Relaxed crystal structures

Ta5Ga3N (P63/mcm), relaxed in r2SCAN:
{"group": "P6_3/mcm", "cell": {"a": 7.635, "c": 5.329}, "sites": [["Ta", "4d", "1/3", "2/3", 0], ["Ta", "6g", 0.2336, 0, 0.25], ["Ga", "6g", 0.5931, 0, 0.25], ["N", "2b", 0, 0, 0]]}

Nb6Ga3N2 (P63/mcm), relaxed in r2SCAN:
{"group": "P6_3/mcm", "cell": {"a": 5.247, "c": 13.88}, "sites": [["Nb", "12k", 0.333, 0, 0.0905], ["Ga", "6g", 0.6669, 0, 0.25], ["N", "4d", "1/3", "2/3", 0]]}

Ti6Ga3N2 (P63/mcm), relaxed in r2SCAN:
{"group": "P6_3/mcm", "cell": {"a": 5.241, "c": 13.198}, "sites": [["Ti", "12k", 0.3494, 0, 0.0867], ["Ga", "6g", 0.6738, 0, 0.25], ["N", "4d", "1/3", "2/3", 0]]}

Nb6Ga3N2 (P63/mcm), relaxed in r2SCAN:
{"group": "P6_3/mcm", "cell": {"a": 5.222, "c": 14.005}, "sites": [["Nb", "12k", 0.3357, 0, 0.0912], ["Ga", "2a", 0, 0, 0.25], ["Ga", "4c", "1/3", "2/3", 0.25], ["N", "4d", "1/3", "2/3", 0]]}

Nb6Ga3N2 (P-31m), relaxed in r2SCAN:
{"group": "P-31m", "cell": {"a": 5.194, "c": 7.097}, "sites": [["Nb", "6k", 0.3334, 0, 0.1805], ["Ga", "1b", 0, 0, 0.5], ["Ga", "2d", "1/3", "2/3", 0.5], ["N", "2c", "1/3", "2/3", 0]]}

Ni8Ga4N (P4/mmm), relaxed in r2SCAN:
{"group": "P4/mmm", "cell": {"a": 3.724, "c": 10.447}, "sites": [["N", "1a", 0, 0, 0], ["Ni", "2f", 0, 0.5, 0], ["Ni", "2g", 0, 0, 0.1772], ["Ga", "2h", 0.5, 0.5, 0.1829], ["Ni", "4i", 0, 0.5, 0.3429], ["Ga", "1b", 0, 0, 0.5], ["Ga", "1d", 0.5, 0.5, 0.5]]}

Ti2GaN (P63/mmc), relaxed in r2SCAN:
{"group": "P6_3/mmc", "cell": {"a": 2.97, "c": 13.529}, "sites": [["Ti", "4f", "1/3", "2/3", 0.0865], ["Ga", "2b", 0, 0, 0.25], ["N", "2a", 0, 0, 0]]}

Ti2GaN (P4/nmm), relaxed in r2SCAN:
{"group": "P4/nmm", "origin": 2, "cell": {"a": 2.992, "c": 11.579}, "sites": [["Ti", "2c", 0.25, 0.25, 0.084], ["N", "2c", 0.25, 0.25, 0.9054], ["Ti", "2c", 0.25, 0.25, 0.7297], ["Ga", "2c", 0.25, 0.25, 0.4172]]}
